Relaxed point defects in Hf5Al2C3 (R-3m)

Each is one defect in a periodic cell, named by the atoms that it adds and removes. Nearby atoms may have rearranged, and its site needn't be the most stable one. Unless it was free, the lattice is the bulk crystal's, which may come from another functional.

One interstitial Cu atom (Al14C21CuHf35), relaxed in r2SCAN with the lattice free:
71
Lattice="-8.2018 -2.8412 0 14.7633 -2.8412 0 24.6055 -4.7353 16.9921" pbc="T T T"
C -3.276 -3.788 1.366
C -0.01 -3.775 1.351
C 3.283 -3.791 1.366
C 6.558 -3.806 1.351
C 9.863 -3.785 1.351
C 13.125 -3.789 1.38
C 1.641 -0.947 1.366
Hf 1.609 -4.715 2.505
Hf 8.24 -4.717 2.505
Hf 3.283 -1.895 2.533
Hf 6.562 -1.935 2.505
Hf 4.917 -4.747 2.581
Hf 11.498 -4.736 2.581
Hf 14.76 -4.725 2.581
Al 13.252 -6.099 4.899
Al 9.746 -5.759 4.898
Al 16.522 -5.731 4.898
Al 6.861 -5.365 4.899
Cu 13.125 -3.789 4.914
Al 8.204 -2.842 4.9
Al 4.907 -2.718 4.898
Al 11.061 -2.744 4.899
Hf 4.914 -4.744 7.195
Hf 11.497 -4.74 7.195
Hf 14.764 -4.724 7.195
Hf 18.047 -4.736 7.247
Hf 16.368 -7.555 7.281
Hf 21.327 -4.78 7.281
Hf 8.243 -4.714 7.281
C 14.754 -6.62 8.505
C 18.043 -6.63 8.487
C 21.324 -6.645 8.505
C 9.86 -3.784 8.505
C 13.125 -3.789 8.463
C 16.408 -3.786 8.487
C 19.689 -3.792 8.487
Hf 9.859 -5.683 9.738
Hf 13.121 -5.674 9.722
Hf 16.399 -5.671 9.738
Hf 19.679 -5.695 9.738
Hf 26.258 -5.684 9.722
Hf 14.761 -2.85 9.722
Hf 22.968 -5.683 9.765
Al 16.433 -7.567 12.065
Al 19.69 -7.588 12.063
Al 22.963 -7.606 12.065
Al 26.256 -7.569 12.063
Al 14.755 -4.734 12.063
Al 18.047 -4.736 12.066
Al 21.305 -4.718 12.065
Hf 24.607 -8.523 14.411
Hf 27.886 -8.523 14.416
Hf 16.405 -5.684 14.411
Hf 19.688 -5.683 14.411
Hf 22.968 -5.683 14.409
Hf 26.251 -5.681 14.416
Hf 29.53 -5.686 14.416
C 29.529 -9.473 15.585
C 18.047 -6.63 15.586
C 21.329 -6.629 15.585
C 24.606 -6.629 15.585
C 27.889 -6.63 15.59
C 31.169 -6.63 15.586
C 34.45 -6.63 15.586
Hf 19.697 -7.576 16.974
Hf 22.965 -7.572 16.982
Hf 26.242 -7.569 16.974
Hf 29.525 -7.586 16.974
Hf 32.81 -7.577 16.955
Hf 36.096 -7.578 16.982
Hf 24.605 -4.741 16.982
